Relaxed structures from a DFT study of the MnP-type NiSi(010) / 7 atomic planes of Ta-terminated rock-salt TaN(111) / MnP-type NiSi(010) junction

They can include metastable forms and reference structures, such as a clean host or a free molecule. Learned potentials proposed many of the starting structures, and made any amorphous part.

The stack (N30Ni86Si86Ta40), relaxed in r2SCAN under constraints:
242
Lattice="5.5084 0 0 0 15.4037 0 0 0 46" pbc="T T F"
Si 4.936 1.612 6.5
Ni 2.749 2.487 6.5
Si 1.246 4.179 6.5
Ni 3.433 5.055 6.5
Si 4.936 6.747 6.5
Ni 2.749 7.622 6.5
Si 1.246 9.314 6.5
Ni 3.433 10.189 6.5
Si 4.936 11.881 6.5
Ni 2.749 12.756 6.5
Si 1.246 14.449 6.5
Ni 3.433 15.324 6.5
Ni 5.503 0.001 8.179
Si 2.182 0.876 8.179
Ni 0.678 2.568 8.179
Si 4 3.443 8.179
Ni 5.503 5.136 8.179
Si 2.182 6.011 8.179
Ni 0.678 7.703 8.179
Si 4 8.578 8.179
Ni 5.503 10.27 8.179
Si 2.182 11.145 8.179
Ni 0.678 12.838 8.179
Si 4 13.713 8.179
Si 4.936 1.612 9.857
Ni 2.749 2.487 9.857
Si 1.246 4.179 9.857
Ni 3.433 5.055 9.857
Si 4.936 6.747 9.857
Ni 2.749 7.622 9.857
Si 1.246 9.314 9.857
Ni 3.433 10.189 9.857
Si 4.936 11.881 9.857
Ni 2.749 12.756 9.857
Si 1.246 14.449 9.857
Ni 3.433 15.324 9.857
Si 4.001 3.396 11.541
Ni 5.503 5.116 11.544
Si 2.166 5.976 11.52
Ni 0.692 7.695 11.521
Si 4.042 8.579 11.497
Ni 5.502 10.295 11.519
Si 2.156 11.185 11.495
Ni 0.669 12.878 11.516
Si 3.993 13.743 11.526
Ni 5.507 0.016 11.563
Si 2.192 0.859 11.554
Ni 0.672 2.554 11.563
Ni 2.77 7.633 13.124
Ni 3.432 10.255 13.124
Ni 2.732 2.433 13.246
Ni 3.461 4.988 13.168
Si 1.28 9.333 13.163
Si 4.934 11.961 13.198
Ni 2.729 12.789 13.186
Si 4.961 1.571 13.296
Si 1.213 4.132 13.275
Si 4.958 6.724 13.252
Si 1.208 14.436 13.269
Ni 3.415 15.302 13.268
Si 2.203 6.046 14.655
Si 4.025 8.673 14.685
Ni 5.495 10.348 14.699
Si 4.003 3.403 14.833
Si 2.177 11.156 14.801
Ni 0.758 7.795 14.856
Si 2.177 0.805 14.99
Ni 0.655 2.534 15.02
Ni 0.037 5.183 14.986
Ni 0.584 12.83 14.992
Si 3.943 13.647 14.968
Ni 0.011 15.352 14.978
Ni 2.615 12.63 16.529
Ni 2.699 2.356 16.576
Si 4.631 11.718 16.637
Si 3.934 5.697 16.65
Si 2.188 8.747 16.696
Si 1.249 14.371 16.729
Ni 3.454 15.197 16.651
Si 5.102 1.353 16.829
Si 1.355 4.12 16.787
Ni 1.848 6.339 16.814
Ni 4.377 9.387 16.805
Ni 1.128 10.691 16.827
Ni 4.735 3.638 16.948
Si 5.406 7.457 16.933
Ta 3.329 7.519 18.711
Ta 3.181 10.668 18.69
Ta 3.25 1.325 18.849
Ta 3.07 4.378 18.767
Ta 0.528 12.203 18.841
Ta 3.22 13.64 18.804
Ta 0.329 15.201 18.911
Ta 0.484 2.753 18.992
Ta 0.321 5.866 18.962
Ta 0.452 9.082 18.955
N 1.504 7.503 19.974
N 1.524 1.213 20.078
N 3.956 2.848 20.15
N 3.887 5.921 20.135
N 3.916 9.07 20.106
N 1.51 10.692 20.081
N 4.028 12.118 20.134
N 1.512 13.709 20.091
N 1.431 4.37 20.155
N 3.998 15.182 20.204
Ta 5.003 4.399 21.161
Ta 5.034 7.465 21.193
Ta 5.072 10.512 21.156
Ta 5.114 13.637 21.249
Ta 5.116 1.329 21.298
Ta 2.095 5.993 21.448
Ta 2.113 9.079 21.44
Ta 2.13 2.786 21.492
Ta 2.168 12.189 21.543
Ta 2.178 15.204 21.546
N 3.252 7.523 22.507
N 3.35 1.352 22.601
N 3.224 4.368 22.552
N 0.092 5.924 22.62
N 0.086 9.007 22.638
N 3.266 10.613 22.57
N 0.175 12.069 22.65
N 3.355 13.675 22.583
N 0.214 2.912 22.669
N 0.189 15.159 22.714
Ta 1.31 4.491 23.731
Ta 1.263 7.477 23.674
Ta 1.273 10.492 23.677
Ta 1.345 1.288 23.771
Ta 1.328 13.603 23.78
Ta 3.833 5.95 23.923
Ta 3.835 9.044 23.972
Ta 3.916 15.215 24.029
Ta 3.944 2.879 24.058
Ta 3.877 12.169 24.064
N 4.952 7.499 25.016
N 5.062 1.358 25.086
N 2.009 2.908 25.069
N 4.991 4.43 25.071
N 1.916 6.065 25.143
N 1.929 8.973 25.129
N 4.921 10.563 25.086
N 1.931 11.99 25.14
N 5.034 13.611 25.114
N 1.936 15.179 25.246
Ta 2.955 4.525 26.228
Ta 3.119 1.411 26.258
Ta 3.112 7.481 26.31
Ta 2.989 13.599 26.265
Ta 0.19 5.953 26.372
Ta 0.221 9.041 26.415
Ta 2.912 10.479 26.38
Ta 0.369 2.9 26.455
Ta 0.259 12.013 26.53
Ta 0.112 15.163 26.509
Ni 4.212 3.64 28.273
Si 3.541 15.223 28.287
Ni 1.591 0.941 28.406
Si 2.083 3.16 28.435
Si 3.847 5.925 28.392
Ni 2.311 11.99 28.393
Ni 4.573 13.294 28.415
Si 2.189 8.312 28.49
Si 1.253 13.935 28.525
Si 5.012 1.58 28.571
Ni 0.738 4.923 28.646
Ni 5.492 7.486 28.57
Si 4.316 10.966 28.583
Ni 0.824 10.053 28.69
Ni 3.4 2.098 30.235
Ni 2.783 4.747 30.201
Si 1.261 6.475 30.23
Ni 3.427 7.332 30.241
Ni 2.854 9.854 30.227
Si 5.003 9.037 30.251
Si 4.943 3.877 30.388
Si 1.261 11.528 30.418
Ni 2.68 14.89 30.364
Ni 3.452 12.337 30.521
Si 4.92 14.012 30.534
Si 1.234 1.234 30.565
Si 2.224 3.149 31.946
Si 3.986 5.709 31.924
Si 3.988 0.556 31.968
Ni 0.706 4.848 31.974
Ni 0.022 7.382 31.952
Si 2.23 8.248 31.95
Ni 0.708 9.895 32.034
Si 4.012 10.723 32.022
Ni 5.486 2.292 32.052
Ni 0.005 12.429 32.096
Si 2.158 13.351 32.056
Ni 0.668 15.051 32.096
Si 1.272 1.304 33.7
Ni 3.443 2.164 33.676
Si 4.945 3.884 33.679
Ni 2.766 4.726 33.656
Si 1.246 6.421 33.666
Ni 3.439 7.264 33.657
Si 4.953 8.942 33.693
Ni 2.769 9.806 33.703
Si 1.282 11.499 33.725
Ni 3.444 12.388 33.7
Si 4.904 14.104 33.722
Ni 2.745 14.989 33.698
Si 4.01 0.533 35.362
Ni 0.005 2.226 35.362
Si 2.192 3.101 35.362
Ni 0.689 4.793 35.362
Si 4.01 5.668 35.362
Ni 0.005 7.36 35.362
Si 2.192 8.235 35.362
Ni 0.689 9.928 35.362
Si 4.01 10.803 35.362
Ni 0.005 12.495 35.362
Si 2.192 13.37 35.362
Ni 0.689 15.062 35.362
Si 1.256 1.269 37.041
Ni 3.443 2.144 37.041
Si 4.946 3.837 37.041
Ni 2.759 4.712 37.041
Si 1.256 6.404 37.041
Ni 3.443 7.279 37.041
Si 4.946 8.971 37.041
Ni 2.759 9.846 37.041
Si 1.256 11.539 37.041
Ni 3.443 12.414 37.041
Si 4.946 14.106 37.041
Ni 2.759 14.981 37.041
Si 4.01 0.533 38.719
Ni 0.005 2.226 38.719
Si 2.192 3.101 38.719
Ni 0.689 4.793 38.719
Si 4.01 5.668 38.719
Ni 0.005 7.36 38.719
Si 2.192 8.235 38.719
Ni 0.689 9.928 38.719
Si 4.01 10.803 38.719
Ni 0.005 12.495 38.719
Si 2.192 13.37 38.719
Ni 0.689 15.062 38.719

The stack (N30Ni86Si86Ta40), relaxed in r2SCAN under constraints:
242
Lattice="5.5084 0 0 0 15.4037 0 0 0 46" pbc="T T F"
Ni 4.01 0.414 6.5
Si 0.004 2.106 6.5
Ni 3.326 2.981 6.5
Si 1.823 4.673 6.5
Ni 4.01 5.548 6.5
Si 0.004 7.241 6.5
Ni 3.326 8.116 6.5
Si 1.823 9.808 6.5
Ni 4.01 10.683 6.5
Si 0.004 12.375 6.5
Ni 3.326 13.25 6.5
Si 1.823 14.942 6.5
Ni 0.572 0.495 8.179
Si 2.759 1.37 8.179
Ni 1.256 3.062 8.179
Si 4.577 3.937 8.179
Ni 0.572 5.629 8.179
Si 2.759 6.505 8.179
Ni 1.256 8.197 8.179
Si 4.577 9.072 8.179
Ni 0.572 10.764 8.179
Si 2.759 11.639 8.179
Ni 1.256 13.331 8.179
Si 4.577 14.206 8.179
Ni 4.01 0.414 9.857
Si 0.004 2.106 9.857
Ni 3.326 2.981 9.857
Si 1.823 4.673 9.857
Ni 4.01 5.548 9.857
Si 0.004 7.241 9.857
Ni 3.326 8.116 9.857
Si 1.823 9.808 9.857
Ni 4.01 10.683 9.857
Si 0.004 12.375 9.857
Ni 3.326 13.25 9.857
Si 1.823 14.942 9.857
Ni 0.569 0.469 11.536
Si 2.745 1.329 11.522
Ni 1.267 3.046 11.508
Si 4.607 3.947 11.508
Ni 0.571 5.647 11.523
Si 2.75 6.516 11.525
Ni 1.258 8.229 11.52
Si 4.596 9.107 11.509
Ni 0.575 10.797 11.547
Si 2.763 11.638 11.535
Si 4.571 14.163 11.545
Ni 1.249 13.327 11.562
Ni 3.347 2.968 13.121
Ni 3.325 8.17 13.14
Ni 4.031 0.357 13.183
Si 0.04 2.054 13.219
Si 1.844 4.656 13.17
Ni 4.002 5.569 13.182
Si 5.489 7.292 13.196
Ni 3.986 10.697 13.249
Ni 3.307 13.191 13.243
Si 1.788 9.848 13.251
Si 0.028 12.352 13.295
Si 1.796 14.9 13.284
Si 2.782 1.413 14.708
Ni 0.549 5.647 14.701
Si 2.649 6.573 14.715
Ni 1.311 3.11 14.803
Si 4.615 3.861 14.759
Ni 1.235 8.294 14.816
Si 4.551 14.19 14.829
Si 4.589 9.071 14.854
Ni 0.59 0.525 14.974
Ni 0.602 10.782 15.035
Si 2.773 11.55 15.045
Ni 1.208 13.304 15.025
Ni 4.008 5.509 16.164
Ni 3.246 13.171 16.581
Si 4.554 1.385 16.728
Si 1.883 9.581 16.713
Ni 4.055 10.537 16.669
Si 1.86 14.9 16.746
Si 2.415 4.005 16.82
Si 4.59 7.752 16.834
Si 0.021 12.244 16.815
Ni 2.324 1.683 16.864
Ni 0.019 3.454 16.887
Ni 2.36 7.306 16.877
Ni 5.201 14.573 16.938
Si 0.591 5.796 17.003
Ta 0.646 1.245 18.838
Ta 3.55 5.846 18.761
Ta 3.402 8.966 18.84
Ta 3.518 12.001 18.831
Ta 3.477 15.17 18.795
Ta 3.55 2.797 18.899
Ta 0.751 7.469 18.949
Ta 0.692 10.545 18.883
Ta 0.904 13.563 18.961
Ta 0.914 4.354 19.132
N 5.184 9.002 20.046
N 5.326 2.785 20.132
N 5.247 5.916 20.132
N 5.214 12.074 20.073
N 5.284 15.099 20.057
N 2.806 7.392 20.211
N 2.729 10.536 20.187
N 2.807 13.624 20.182
N 2.925 1.264 20.285
N 2.897 4.354 20.286
Ta 1.764 2.781 21.306
Ta 1.735 5.89 21.285
Ta 1.66 8.979 21.274
Ta 1.665 12.085 21.265
Ta 1.705 15.181 21.308
Ta 4.766 1.235 21.501
Ta 4.681 7.468 21.505
Ta 4.659 10.505 21.493
Ta 4.679 13.581 21.498
Ta 4.714 4.359 21.562
N 3.464 8.997 22.54
N 3.483 12.051 22.512
N 3.611 2.781 22.613
N 3.56 5.92 22.591
N 3.564 15.123 22.587
N 1.153 7.419 22.744
N 1.102 10.557 22.721
N 1.149 13.619 22.748
N 1.229 1.288 22.822
N 1.25 4.343 22.796
Ta 0.055 2.834 23.841
Ta 0.032 5.871 23.83
Ta 0 8.979 23.773
Ta 5.455 12.103 23.834
Ta 0.034 15.161 23.836
Ta 2.949 10.558 24.029
Ta 3.007 13.561 24.026
Ta 3.048 1.253 24.07
Ta 3.053 4.359 24.06
Ta 2.978 7.45 24.05
N 1.817 8.985 25.049
N 1.787 12.075 25.049
N 1.984 2.803 25.148
N 1.907 5.947 25.124
N 4.974 7.423 25.203
N 4.896 10.554 25.204
N 1.906 15.118 25.152
N 5.007 1.265 25.262
N 5.038 4.337 25.289
N 4.937 13.643 25.277
Ta 3.799 8.984 26.203
Ta 3.963 5.869 26.387
Ta 1.164 10.543 26.435
Ta 3.809 15.179 26.374
Ta 1.195 1.338 26.503
Ta 4.022 2.794 26.452
Ta 1.311 4.374 26.494
Ta 4.068 12.094 26.497
Ta 1.237 13.572 26.539
Ta 1.162 7.493 26.574
Si 4.122 7.543 28.334
Ni 4.696 9.883 28.448
Ni 5.021 14.171 28.397
Si 4.693 1.095 28.52
Si 0.121 5.587 28.501
Ni 2.35 6.033 28.458
Si 2.299 9.334 28.515
Ni 2.389 11.656 28.47
Si 2.833 3.759 28.62
Si 0.159 11.954 28.608
Si 2.855 13.842 28.589
Ni 0.661 2.802 28.666
Ni 1.469 0.168 28.754
Ni 0.706 7.831 29.17
Ni 3.508 0.035 30.309
Si 1.943 1.789 30.29
Ni 4.114 2.557 30.3
Ni 4.126 12.815 30.362
Si 0.128 4.267 30.481
Ni 3.483 5.048 30.515
Ni 3.405 10.23 30.532
Si 0.165 14.553 30.505
Si 2.067 6.769 30.619
Ni 4.167 7.694 30.634
Si 0.102 9.479 30.576
Si 1.934 11.927 30.627
Si 4.688 0.987 32.039
Ni 1.409 0.148 32.092
Ni 0.73 2.642 32.086
Si 2.93 3.492 32.082
Si 4.735 6.047 32.138
Si 4.676 11.286 32.116
Si 2.92 13.843 32.051
Ni 1.392 5.169 32.194
Ni 0.714 7.77 32.153
Si 2.872 8.684 32.165
Ni 1.369 10.372 32.214
Ni 0.686 12.982 32.153
Ni 3.467 0.012 33.772
Si 1.953 1.701 33.799
Ni 4.141 2.542 33.787
Si 0.12 4.232 33.826
Ni 3.458 5.11 33.815
Si 1.966 6.822 33.81
Ni 4.144 7.692 33.811
Si 0.108 9.392 33.827
Ni 3.449 10.292 33.827
Si 1.971 12.01 33.812
Ni 4.147 12.87 33.798
Si 0.145 14.58 33.79
Ni 1.39 0.088 35.478
Si 4.711 0.963 35.478
Ni 0.706 2.655 35.478
Si 2.893 3.53 35.478
Ni 1.39 5.222 35.478
Si 4.711 6.098 35.478
Ni 0.706 7.79 35.478
Si 2.893 8.665 35.478
Ni 1.39 10.357 35.478
Si 4.711 11.232 35.478
Ni 0.706 12.924 35.478
Si 2.893 13.799 35.478
Ni 3.46 0.007 37.156
Si 1.957 1.699 37.156
Ni 4.144 2.574 37.156
Si 0.139 4.266 37.156
Ni 3.46 5.141 37.156
Si 1.957 6.834 37.156
Ni 4.144 7.709 37.156
Si 0.139 9.401 37.156
Ni 3.46 10.276 37.156
Si 1.957 11.968 37.156
Ni 4.144 12.843 37.156
Si 0.139 14.535 37.156
Ni 1.39 0.088 38.835
Si 4.711 0.963 38.835
Ni 0.706 2.655 38.835
Si 2.893 3.53 38.835
Ni 1.39 5.222 38.835
Si 4.711 6.098 38.835
Ni 0.706 7.79 38.835
Si 2.893 8.665 38.835
Ni 1.39 10.357 38.835
Si 4.711 11.232 38.835
Ni 0.706 12.924 38.835
Si 2.893 13.799 38.835

The stack (N30Ni86Si86Ta40), relaxed in r2SCAN under constraints:
242
Lattice="5.5084 0 0 0 15.4037 0 0 0 46" pbc="T T F"
Ni 4.01 0.414 6.5
Si 0.004 2.106 6.5
Ni 3.326 2.981 6.5
Si 1.823 4.673 6.5
Ni 4.01 5.548 6.5
Si 0.004 7.241 6.5
Ni 3.326 8.116 6.5
Si 1.823 9.808 6.5
Ni 4.01 10.683 6.5
Si 0.004 12.375 6.5
Ni 3.326 13.25 6.5
Si 1.823 14.942 6.5
Ni 0.572 0.495 8.179
Si 2.759 1.37 8.179
Ni 1.256 3.062 8.179
Si 4.577 3.937 8.179
Ni 0.572 5.629 8.179
Si 2.759 6.505 8.179
Ni 1.256 8.197 8.179
Si 4.577 9.072 8.179
Ni 0.572 10.764 8.179
Si 2.759 11.639 8.179
Ni 1.256 13.331 8.179
Si 4.577 14.206 8.179
Ni 4.01 0.414 9.857
Si 0.004 2.106 9.857
Ni 3.326 2.981 9.857
Si 1.823 4.673 9.857
Ni 4.01 5.548 9.857
Si 0.004 7.241 9.857
Ni 3.326 8.116 9.857
Si 1.823 9.808 9.857
Ni 4.01 10.683 9.857
Si 0.004 12.375 9.857
Ni 3.326 13.25 9.857
Si 1.823 14.942 9.857
Ni 0.572 0.469 11.533
Si 2.748 1.329 11.52
Ni 1.274 3.047 11.505
Si 4.615 3.95 11.503
Ni 0.574 5.651 11.529
Si 2.749 6.524 11.523
Ni 1.252 8.233 11.519
Si 4.587 9.103 11.514
Si 2.751 11.634 11.534
Si 4.573 14.162 11.541
Ni 0.57 10.792 11.556
Ni 1.248 13.325 11.564
Ni 3.362 2.972 13.117
Ni 4.04 0.357 13.174
Si 0.049 2.057 13.215
Si 1.865 4.661 13.155
Ni 4.01 5.578 13.178
Si 5.486 7.308 13.2
Ni 3.301 8.171 13.158
Ni 3.974 10.701 13.236
Ni 3.311 13.192 13.242
Si 1.751 9.813 13.289
Si 0.029 12.352 13.299
Si 1.805 14.904 13.275
Si 2.801 1.417 14.698
Ni 0.564 5.647 14.672
Si 2.662 6.556 14.736
Ni 1.334 3.119 14.785
Si 4.629 3.867 14.759
Si 4.542 9.117 14.844
Si 4.562 14.199 14.825
Ni 1.139 8.236 14.942
Ni 0.604 0.534 14.96
Ni 0.605 10.789 15.041
Si 2.775 11.562 15.039
Ni 1.22 13.317 15.02
Ni 4.083 5.527 16.179
Ni 3.265 13.185 16.582
Si 4.605 1.415 16.72
Si 1.909 9.623 16.738
Ni 4.075 10.547 16.657
Si 1.885 14.919 16.734
Ni 2.365 1.697 16.848
Si 2.489 4.006 16.811
Si 4.749 7.78 16.836
Si 0.037 12.262 16.813
Ni 0.085 3.479 16.879
Ni 2.521 7.385 16.855
Ni 5.23 14.592 16.93
Si 0.733 5.834 16.951
Ta 0.719 1.25 18.837
Ta 3.605 5.881 18.75
Ta 3.566 12.019 18.834
Ta 3.513 15.193 18.774
Ta 3.613 2.822 18.884
Ta 0.855 7.514 18.916
Ta 3.492 9.002 18.85
Ta 0.736 10.569 18.884
Ta 0.94 13.569 18.954
Ta 0.967 4.41 19.105
N 5.298 15.114 20.035
N 5.389 2.78 20.119
N 5.317 5.941 20.1
N 5.274 9.013 20.061
N 5.263 12.11 20.092
N 2.834 1.299 20.204
N 2.887 7.428 20.215
N 2.842 10.546 20.224
N 2.834 13.636 20.169
N 2.942 4.405 20.261
Ta 1.781 2.88 21.283
Ta 1.781 5.949 21.297
Ta 1.728 9.007 21.295
Ta 1.727 12.071 21.258
Ta 1.715 15.185 21.289
Ta 4.755 1.218 21.487
Ta 4.752 4.361 21.526
Ta 4.755 7.455 21.496
Ta 4.729 10.529 21.507
Ta 4.704 13.617 21.51
N 3.567 8.991 22.549
N 3.548 12.076 22.539
N 3.522 15.151 22.545
N 3.627 2.788 22.584
N 3.612 5.93 22.593
N 1.158 1.361 22.732
N 1.172 13.623 22.724
N 1.262 4.402 22.772
N 1.237 7.476 22.778
N 1.218 10.561 22.769
Ta 0.029 2.931 23.83
Ta 0.08 5.936 23.807
Ta 0.055 9.023 23.812
Ta 0.03 12.097 23.821
Ta 0.032 15.192 23.79
Ta 3.004 1.27 24.033
Ta 3.069 4.368 24.028
Ta 3.057 10.545 24.023
Ta 3.003 13.604 24.021
Ta 3.058 7.481 24.059
N 1.95 2.85 25.113
N 1.95 5.916 25.148
N 1.943 9.006 25.095
N 1.898 12.125 25.103
N 1.843 15.148 25.055
N 4.904 1.37 25.198
N 5.03 7.443 25.227
N 4.976 13.612 25.215
N 4.993 4.438 25.282
N 5.02 10.538 25.257
Ta 3.819 15.143 26.211
Ta 1.171 1.326 26.433
Ta 3.843 5.983 26.364
Ta 4.048 8.983 26.434
Ta 3.933 12.039 26.4
Ta 4.064 2.898 26.481
Ta 1.27 4.359 26.543
Ta 1.218 7.534 26.484
Ta 1.294 10.551 26.468
Ta 1.18 13.673 26.567
Ni 4.696 0.673 28.439
Ni 5.06 4.958 28.388
Si 4.057 13.72 28.364
Si 2.295 0.14 28.506
Ni 2.419 2.45 28.47
Si 4.744 7.288 28.506
Si 0.042 11.772 28.482
Ni 2.271 12.172 28.461
Si 0.18 2.734 28.597
Si 2.897 4.633 28.584
Si 2.871 9.93 28.582
Ni 1.515 6.365 28.735
Ni 0.705 9.004 28.66
Ni 0.702 14.025 29.14
Ni 3.56 6.233 30.298
Si 2.004 7.988 30.279
Ni 4.174 8.761 30.277
Ni 4.176 3.612 30.357
Ni 3.632 11.309 30.386
Ni 3.446 1.027 30.533
Si 0.217 5.351 30.493
Si 0.233 10.435 30.473
Si 0.15 0.28 30.559
Si 1.979 2.728 30.62
Si 2.118 12.991 30.584
Ni 4.216 13.901 30.645
Si 2.975 4.645 32.042
Si 4.75 7.198 32.02
Si 3.026 9.733 32.032
Si 4.731 2.089 32.103
Ni 0.74 3.788 32.143
Ni 1.469 6.357 32.076
Ni 0.805 8.848 32.082
Si 4.801 12.242 32.119
Ni 0.77 13.971 32.141
Ni 1.418 1.173 32.201
Ni 1.477 11.378 32.162
Si 2.915 14.888 32.163
Si 0.165 0.195 33.815
Ni 3.506 1.098 33.813
Si 2.031 2.816 33.798
Ni 4.207 3.676 33.785
Si 0.207 5.387 33.777
Ni 3.531 6.223 33.754
Si 2.027 7.914 33.784
Ni 4.209 8.756 33.762
Si 0.192 10.445 33.805
Ni 3.527 11.316 33.8
Si 2.031 13.025 33.795
Ni 4.205 13.898 33.79
Ni 1.454 1.164 35.461
Si 4.775 2.039 35.461
Ni 0.77 3.731 35.461
Si 2.957 4.606 35.461
Ni 1.454 6.298 35.461
Si 4.775 7.173 35.461
Ni 0.77 8.866 35.461
Si 2.957 9.741 35.461
Ni 1.454 11.433 35.461
Si 4.775 12.308 35.461
Ni 0.77 14 35.461
Si 2.957 14.875 35.461
Si 0.203 0.208 37.14
Ni 3.524 1.083 37.14
Si 2.021 2.775 37.14
Ni 4.208 3.65 37.14
Si 0.203 5.342 37.14
Ni 3.524 6.217 37.14
Si 2.021 7.909 37.14
Ni 4.208 8.784 37.14
Si 0.203 10.477 37.14
Ni 3.524 11.352 37.14
Si 2.021 13.044 37.14
Ni 4.208 13.919 37.14
Ni 1.454 1.164 38.818
Si 4.775 2.039 38.818
Ni 0.77 3.731 38.818
Si 2.957 4.606 38.818
Ni 1.454 6.298 38.818
Si 4.775 7.173 38.818
Ni 0.77 8.866 38.818
Si 2.957 9.741 38.818
Ni 1.454 11.433 38.818
Si 4.775 12.308 38.818
Ni 0.77 14 38.818
Si 2.957 14.875 38.818
